Relaxed structures: CdGa4Sb4Se

In CdGa4Sb4Se, one Sb atom in 12 (site 2 of 4) was replaced by S, Sn or Te. All runs used one cell of 30 atoms, in which the atoms and the lattice relaxed.

CdGa4Sb4Se (Cm), relaxed in r2SCAN (our DFT code):
{"group": "Cm", "cell": {"a": 7.506, "b": 4.335, "c": 17.908, "beta": 98.04}, "sites": [["Cd", "2a", 0.0001, 0, 0], ["Ga", "2a", 0.0979, 0.5, 0.7937], ["Ga", "2a", 0.198, 0, 0.5943], ["Ga", "2a", 0.2984, 0.5, 0.3946], ["Ga", "2a", 0.3984, 0, 0.1959], ["Sb", "2a", 0.0478, 0.5, 0.6438], ["Sb", "2a", 0.1483, 0, 0.4442], ["Sb", "2a", 0.2479, 0.5, 0.2445], ["Sb", "2a", 0.4478, 0.5, 0.8435], ["Se", "2a", 0.3529, 0, 0.058]]}

CdGa4Sb4Se (Cm), relaxed in PBEsol (our DFT code):
{"group": "Cm", "cell": {"a": 7.477, "b": 4.319, "c": 17.838, "beta": 98.04}, "sites": [["Cd", "2a", 0.0005, 0, 0.0008], ["Ga", "2a", 0.098, 0.5, 0.7943], ["Ga", "2a", 0.1979, 0, 0.5942], ["Ga", "2a", 0.2983, 0.5, 0.3942], ["Ga", "2a", 0.3981, 0, 0.1951], ["Sb", "2a", 0.048, 0.5, 0.6443], ["Sb", "2a", 0.1484, 0, 0.4442], ["Sb", "2a", 0.2477, 0.5, 0.2441], ["Sb", "2a", 0.4482, 0.5, 0.8445], ["Se", "2a", 0.3525, 0, 0.0568]]}

CdGa4Sb4Se (Cm), relaxed in GAM (VASP):
{"group": "Cm", "cell": {"a": 7.739, "b": 4.472, "c": 18.464, "beta": 98.04}, "sites": [["Cd", "2a", 0.4999, 0.5, 0.9998], ["Ga", "2a", 0.1011, 0.5, 0.8042], ["Ga", "2a", 0.2021, 0, 0.6058], ["Ga", "2a", 0.3024, 0.5, 0.4062], ["Ga", "2a", 0.4023, 0, 0.2061], ["Sb", "2a", 0.052, 0, 0.1564], ["Sb", "2a", 0.2516, 0, 0.7556], ["Sb", "2a", 0.352, 0.5, 0.556], ["Sb", "2a", 0.4521, 0, 0.3561], ["Se", "2a", 0.147, 0.5, 0.9414]]}

S substituting for Sb (site 2 of 4) in CdGa4Sb4Se (Cm), 1 in 12, relaxed in r2SCAN (our DFT code):
30
Lattice="-6.5187 -3.7636 0.0101 6.5028 -3.736 -0.005 2.1524 1.2427 17.5918" pbc="T T T"
Cd -0.014 -7.451 0.017
Cd -2.135 -3.777 0.017
Cd 2.145 -3.755 0.008
Sb -2.165 -3.77 2.81
Sb 2.141 -3.757 2.8
Sb 6.496 -3.717 2.8
Ga -2.175 -1.257 3.627
Ga 2.165 -1.246 3.622
Ga -0.007 -4.998 3.747
S -0.012 -5 6.263
Sb -2.179 -1.264 6.261
Sb 2.156 -1.246 6.256
Ga 2.049 -6.18 7.086
Ga -0.003 -2.626 7.086
Ga 4.435 -2.433 7.08
Sb 4.346 -2.484 9.746
Sb 2.107 -6.233 9.751
Sb -0.02 -2.549 9.751
Ga -2.21 -3.752 10.632
Ga 2.167 -3.742 10.645
Ga -0.014 -0.029 10.627
Sb -2.213 -3.763 13.295
Sb 2.148 -3.754 13.309
Sb -0.025 -0.026 13.29
Ga -0.034 -5.013 14.118
Ga 2.147 -1.251 14.15
Ga -2.188 -1.269 14.155
Se -0.051 -5.023 16.583
Se -2.168 -1.28 16.61
Se 2.149 -1.228 16.605

S substituting for Sb (site 2 of 4) in CdGa4Sb4Se (Cm), 1 in 12, relaxed in PBEsol (our DFT code):
30
Lattice="-6.4871 -3.7454 0.0116 6.4727 -3.7204 -0.0058 2.1387 1.2348 17.4971" pbc="T T T"
Cd -0.011 -7.412 0.01
Cd -2.119 -3.761 0.01
Cd 2.135 -3.739 0
Sb -2.153 -3.755 2.782
Sb 2.128 -3.743 2.772
Sb 6.464 -3.7 2.771
Ga -2.166 -1.252 3.592
Ga 2.153 -1.242 3.586
Ga -0.008 -4.976 3.728
S -0.014 -4.98 6.227
Sb -2.171 -1.259 6.218
Sb 2.144 -1.242 6.212
Ga 2.032 -6.152 7.044
Ga -0.006 -2.621 7.044
Ga 4.415 -2.422 7.039
Sb 2.097 -6.205 9.698
Sb -0.019 -2.539 9.698
Sb 4.327 -2.474 9.693
Ga -2.201 -3.733 10.579
Ga 2.159 -3.725 10.593
Ga -0.014 -0.031 10.573
Sb -2.206 -3.747 13.231
Sb 2.136 -3.738 13.245
Sb -0.028 -0.029 13.225
Ga -0.036 -4.992 14.052
Ga -2.18 -1.265 14.093
Ga 2.134 -1.247 14.087
Se -0.054 -5.003 16.515
Se -2.156 -1.276 16.546
Se 2.137 -1.221 16.54

S substituting for Sb (site 2 of 4) in CdGa4Sb4Se (Cm), 1 in 12, relaxed in GAM (VASP):
30
Lattice="-6.7099 -3.874 0.0084 6.6985 -3.8542 -0.0042 2.2196 1.2815 18.1472" pbc="T T T"
Cd -0.006 -7.687 0.015
Cd -2.202 -3.883 0.015
Cd 2.209 -3.872 0.009
Sb -2.233 -3.879 2.895
Sb 2.211 -3.871 2.888
Sb 6.692 -3.842 2.886
Ga -2.24 -1.294 3.732
Ga 2.229 -1.287 3.728
Ga -0.009 -5.153 3.848
Sb -2.244 -1.298 6.44
Sb 2.224 -1.288 6.436
S -0.012 -5.155 6.467
Ga 2.126 -6.382 7.321
Ga -0.006 -2.689 7.321
Ga 4.56 -2.515 7.314
Sb 2.182 -6.425 10.066
Sb -0.015 -2.619 10.066
Sb 4.484 -2.559 10.06
Ga -2.262 -3.866 10.979
Ga 2.233 -3.858 10.98
Ga -0.009 -0.019 10.975
Sb -2.269 -3.875 13.722
Sb 2.216 -3.868 13.726
Sb -0.02 -0.021 13.718
Ga -0.026 -5.163 14.58
Ga -2.25 -1.303 14.596
Ga 2.216 -1.291 14.592
Se -0.04 -5.171 17.107
Se -2.232 -1.311 17.118
Se 2.218 -1.271 17.114

S substituting for Sb (site 2 of 4) in CdGa4Sb4Se (Cm), 1 in 12, relaxed in HSE06 (our DFT code):
30
Lattice="-6.5091 -3.7581 0.0029 6.5031 -3.7475 -0.0015 2.1638 1.2493 17.649" pbc="T T T"
Cd -0.01 -7.467 0.01
Cd -2.14 -3.777 0.01
Cd 2.141 -3.765 0.007
Sb -2.153 -3.766 2.811
Sb 2.151 -3.76 2.806
Sb 6.503 -3.726 2.808
Ga -2.168 -1.252 3.637
Ga 2.169 -1.247 3.635
Ga 0.002 -5 3.758
S 0.001 -5.001 6.283
Sb -2.169 -1.254 6.276
Sb 2.167 -1.248 6.275
Ga 2.064 -6.19 7.113
Ga 0.003 -2.619 7.113
Ga 4.437 -2.439 7.11
Sb 2.124 -6.237 9.781
Sb -0.008 -2.544 9.781
Sb 4.355 -2.487 9.778
Ga -2.195 -3.75 10.664
Ga 2.177 -3.745 10.675
Ga -0.007 -0.022 10.662
Sb -2.187 -3.756 13.333
Sb 2.164 -3.752 13.346
Sb -0.009 -0.013 13.332
Ga -0.014 -5.009 14.173
Ga -2.173 -1.259 14.194
Ga 2.161 -1.249 14.193
Se -0.032 -5.02 16.643
Se -2.158 -1.268 16.653
Se 2.16 -1.231 16.652

Sn substituting for Sb (site 2 of 4) in CdGa4Sb4Se (Cm), 1 in 12, relaxed in r2SCAN (our DFT code):
30
Lattice="-6.4951 -3.7499 0.0002 6.4979 -3.7548 -0.0001 2.1646 1.2497 17.7536" pbc="T T T"
Sb -2.162 -3.752 2.772
Sb 2.164 -3.755 2.772
Sb 6.498 -3.753 2.771
Ga 0 -5.004 3.69
Ga 2.166 -1.252 3.672
Ga -2.166 -1.25 3.672
Sn 0.002 -5.003 6.303
Sb 2.166 -1.252 6.336
Sb -2.166 -1.25 6.337
Ga 2.14 -6.241 7.199
Ga -0.001 -2.533 7.199
Ga 4.358 -2.488 7.199
Sb -4.318 -2.506 9.862
Sb 0.002 -2.488 9.862
Sb 4.324 -2.508 9.861
Ga -2.154 -3.756 10.754
Ga 2.159 -3.758 10.75
Ga 6.499 -3.743 10.754
Sb -2.162 -3.754 13.415
Sb 2.163 -3.755 13.41
Sb 6.497 -3.752 13.415
Ga 0.002 -5.003 14.284
Ga 4.33 -5.005 14.273
Ga 2.165 -1.254 14.273
Se 0.009 -4.999 16.726
Se 4.326 -5 16.717
Se 2.166 -1.26 16.717
Cd -0.01 -2.494 17.751
Cd 4.34 -2.499 17.751
Cd 2.166 1.236 17.751

Sn substituting for Sb (site 2 of 4) in CdGa4Sb4Se (Cm), 1 in 12, relaxed in PBEsol (our DFT code):
30
Lattice="-6.4709 -3.736 0.0012 6.4748 -3.7427 -0.0006 2.1545 1.2439 17.626" pbc="T T T"
Sb -2.154 -3.739 2.746
Sb 2.156 -3.742 2.745
Sb 6.475 -3.741 2.744
Ga -2.159 -1.246 3.638
Ga 2.157 -1.249 3.638
Ga 0 -4.987 3.651
Sn 0.002 -4.986 6.258
Sb 4.316 -4.988 6.29
Sb 2.157 -1.249 6.29
Ga 2.132 -6.22 7.135
Ga -0.002 -2.524 7.135
Ga 4.341 -2.481 7.134
Sb -4.302 -2.497 9.789
Sb 0.002 -2.479 9.788
Sb 4.307 -2.501 9.786
Ga -2.145 -3.744 10.675
Ga 2.149 -3.746 10.671
Ga 6.475 -3.731 10.674
Sb -2.155 -3.742 13.326
Sb 2.154 -3.744 13.32
Sb 6.472 -3.74 13.325
Ga 0.001 -4.987 14.193
Ga 4.313 -4.989 14.18
Ga 2.155 -1.251 14.18
Se 0.009 -4.982 16.634
Se 4.309 -4.984 16.624
Se 2.157 -1.257 16.624
Cd -0.011 -2.486 17.617
Cd 4.323 -2.492 17.616
Cd 2.157 1.231 17.616

Sn substituting for Sb (site 2 of 4) in CdGa4Sb4Se (Cm), 1 in 12, relaxed in GAM (VASP):
30
Lattice="-6.708 -3.8729 -0.0013 6.7112 -3.8784 0.0007 2.2387 1.2925 18.3223" pbc="T T T"
Sb -2.233 -3.874 2.853
Sb 2.24 -3.876 2.853
Sb 0.002 0.001 2.853
Ga 0.002 -5.167 3.777
Ga -2.235 -1.29 3.773
Ga 2.238 -1.293 3.774
Sn 0.002 -5.168 6.495
Sb -2.237 -1.292 6.532
Sb 2.236 -1.293 6.532
Ga 2.223 -6.453 7.452
Ga -0.001 -2.601 7.451
Ga 4.486 -2.579 7.451
Sb -4.457 -2.586 10.193
Sb 0.006 -2.569 10.194
Sb 4.469 -2.589 10.193
Ga -2.222 -3.878 11.108
Ga 2.233 -3.879 11.106
Ga 6.715 -3.865 11.109
Sb 2.238 -3.877 13.848
Sb -2.232 -3.875 13.85
Sb 6.712 -3.876 13.852
Ga 0.004 -5.166 14.733
Ga 4.475 -5.168 14.732
Ga 2.238 -1.293 14.732
Se 0.012 -5.162 17.244
Se 4.472 -5.164 17.243
Se 2.24 -1.299 17.243
Cd -0.007 -2.577 18.312
Cd 4.487 -2.578 18.312
Cd 2.238 1.28 18.313

Sn substituting for Sb (site 2 of 4) in CdGa4Sb4Se (Cm), 1 in 12, relaxed in HSE06 (our DFT code):
30
Lattice="-6.4997 -3.7526 -0.0004 6.499 -3.7514 0.0002 2.1675 1.2514 17.8364" pbc="T T T"
Sb -2.165 -3.753 2.773
Sb 2.163 -3.753 2.773
Sb 6.499 -3.749 2.773
Ga 0 -5.003 3.697
Ga -2.167 -1.251 3.678
Ga 2.167 -1.251 3.678
Sn 0 -5.003 6.314
Sb -2.167 -1.251 6.353
Sb 2.166 -1.251 6.353
Ga 2.141 -6.239 7.254
Ga 0 -2.53 7.254
Ga 4.359 -2.486 7.253
Sb -4.322 -2.508 9.919
Sb 0 -2.488 9.919
Sb 4.323 -2.507 9.918
Ga -2.157 -3.757 10.814
Ga 2.158 -3.757 10.811
Ga 6.5 -3.74 10.814
Sb -2.163 -3.754 13.482
Sb 2.163 -3.753 13.477
Sb 6.499 -3.748 13.482
Ga 4.332 -5.001 14.342
Ga 2.167 -1.252 14.342
Ga 0.001 -5.002 14.353
Se 0.008 -4.998 16.799
Se 4.327 -4.997 16.791
Se 2.168 -1.258 16.791
Cd -0.009 -2.492 17.826
Cd 4.343 -2.495 17.826
Cd 2.17 1.239 17.826

Te substituting for Sb (site 2 of 4) in CdGa4Sb4Se (Cm), 1 in 12, relaxed in r2SCAN (our DFT code):
30
Lattice="-6.5438 -3.778 0.0141 6.5518 -3.7919 -0.007 2.1526 1.2428 17.7131" pbc="T T T"
Sb -2.198 -3.779 2.764
Sb 2.19 -3.785 2.758
Sb -0.006 -0.019 2.757
Ga -0.004 -5.052 3.542
Ga -2.189 -1.264 3.621
Ga 2.176 -1.269 3.614
Te -0.002 -5.051 6.321
Sb 4.357 -5.056 6.282
Sb 2.173 -1.273 6.282
Ga 4.288 -2.574 7.239
Ga -0.016 -2.452 7.245
Ga -4.31 -2.571 7.252
Sb 2.165 -6.315 9.895
Sb -0.013 -2.542 9.895
Sb 4.363 -2.531 9.888
Ga 2.178 -3.793 10.745
Ga -0.015 -0.018 10.746
Ga -2.201 -3.787 10.753
Sb -2.203 -3.797 13.415
Sb 2.162 -3.801 13.407
Sb -0.025 -0.014 13.408
Ga -0.02 -5.061 14.24
Ga -2.206 -1.274 14.237
Ga 2.158 -1.278 14.23
Se -0.021 -5.062 16.706
Se -2.201 -1.275 16.701
Se 2.161 -1.274 16.694
Cd 2.169 -6.319 17.681
Cd -0.014 -2.537 17.681
Cd 4.342 -2.543 17.675

Te substituting for Sb (site 2 of 4) in CdGa4Sb4Se (Cm), 1 in 12, relaxed in PBEsol (our DFT code):
30
Lattice="-6.5139 -3.7608 0.0133 6.5228 -3.7761 -0.0066 2.1442 1.2379 17.6112" pbc="T T T"
Sb -2.189 -3.762 2.734
Sb 2.179 -3.77 2.729
Sb -0.007 -0.019 2.728
Ga -0.005 -5.031 3.516
Ga -2.181 -1.258 3.587
Ga 2.165 -1.264 3.581
Sb 4.339 -5.034 6.236
Sb 2.164 -1.267 6.236
Te -0.001 -5.029 6.277
Ga -4.294 -2.556 7.205
Ga 4.275 -2.56 7.193
Ga -0.015 -2.446 7.198
Sb 2.156 -6.285 9.839
Sb -0.01 -2.533 9.839
Sb 4.348 -2.518 9.833
Ga -2.191 -3.767 10.693
Ga 2.172 -3.774 10.686
Ga -0.013 -0.019 10.687
Sb -2.192 -3.78 13.344
Sb 2.154 -3.784 13.337
Sb -0.024 -0.014 13.338
Ga -0.019 -5.039 14.168
Ga -2.196 -1.268 14.167
Ga 2.149 -1.273 14.16
Se -0.019 -5.039 16.631
Se -2.188 -1.268 16.628
Se 2.153 -1.266 16.621
Cd 2.161 -6.288 17.571
Cd -0.011 -2.527 17.571
Cd 4.323 -2.532 17.565

Te substituting for Sb (site 2 of 4) in CdGa4Sb4Se (Cm), 1 in 12, relaxed in GAM (VASP):
30
Lattice="-6.7682 -3.9076 0.0107 6.7531 -3.8815 -0.0053 2.2342 1.2899 18.2889" pbc="T T T"
Sb 2.256 -3.885 2.85
Sb -2.281 -3.893 2.856
Sb -0.005 -0.02 2.851
Ga -0.011 -5.193 3.634
Ga -2.258 -1.303 3.739
Ga 2.25 -1.295 3.734
Te -0.021 -5.199 6.522
Sb -2.267 -1.309 6.49
Sb 2.239 -1.3 6.485
Ga -4.447 -2.65 7.488
Ga 4.425 -2.632 7.476
Ga -0.011 -2.517 7.483
Sb 2.216 -6.49 10.212
Sb -0.021 -2.616 10.212
Sb 4.494 -2.592 10.206
Ga -2.28 -3.902 11.099
Ga 2.241 -3.893 11.096
Ga -0.012 -0.015 11.094
Sb -2.287 -3.912 13.849
Sb 2.223 -3.904 13.844
Sb -0.025 -0.016 13.843
Ga -0.03 -5.204 14.703
Ga -2.275 -1.314 14.708
Ga 2.232 -1.305 14.703
Se -0.03 -5.204 17.231
Se -2.273 -1.315 17.236
Se 2.232 -1.303 17.23
Cd 2.228 -6.491 18.26
Cd -0.015 -2.605 18.26
Cd 4.49 -2.595 18.254

Te substituting for Sb (site 2 of 4) in CdGa4Sb4Se (Cm), 1 in 12, relaxed in HSE06 (our DFT code):
30
Lattice="-6.577 -3.7972 0.0026 6.5622 -3.7716 -0.0013 2.1869 1.2626 17.7556" pbc="T T T"
Sb -2.21 -3.783 2.769
Sb 2.195 -3.773 2.765
Sb -0.001 -0.014 2.768
Ga -0.005 -5.043 3.546
Ga -2.189 -1.264 3.625
Ga 2.19 -1.255 3.624
Te -0.014 -5.048 6.332
Sb -2.195 -1.267 6.299
Sb 2.185 -1.258 6.298
Ga -4.314 -2.566 7.257
Ga 4.313 -2.55 7.255
Ga 0.001 -2.445 7.256
Sb 2.159 -6.301 9.911
Sb -0.013 -2.54 9.911
Sb 4.376 -2.513 9.911
Ga -2.209 -3.787 10.764
Ga 2.186 -3.778 10.766
Ga -0.004 -0.012 10.763
Sb -2.207 -3.795 13.436
Sb 2.173 -3.786 13.437
Sb -0.01 -0.006 13.435
Ga -0.015 -5.049 14.271
Ga -2.198 -1.269 14.27
Ga 2.182 -1.26 14.269
Se -0.019 -5.051 16.74
Se -2.197 -1.271 16.737
Se 2.181 -1.259 16.735
Cd 2.175 -6.3 17.719
Cd -0.004 -2.526 17.719
Cd 4.371 -2.517 17.716
